Relaxed crystal structures

La2NiO4 (P4/nmm), relaxed in r2SCAN+U:
{"group": "P4/nmm", "origin": 2, "cell": {"a": 3.99, "c": 12.478}, "sites": [["La", "2c", 0.25, 0.25, 0.3842], ["La", "2c", 0.25, 0.25, 0.1027], ["Ni", "2c", 0.25, 0.25, 0.7306], ["O", "4f", 0.75, 0.25, 0.2548], ["O", "2c", 0.25, 0.25, 0.5695], ["O", "2a", 0.75, 0.25, 0]]}
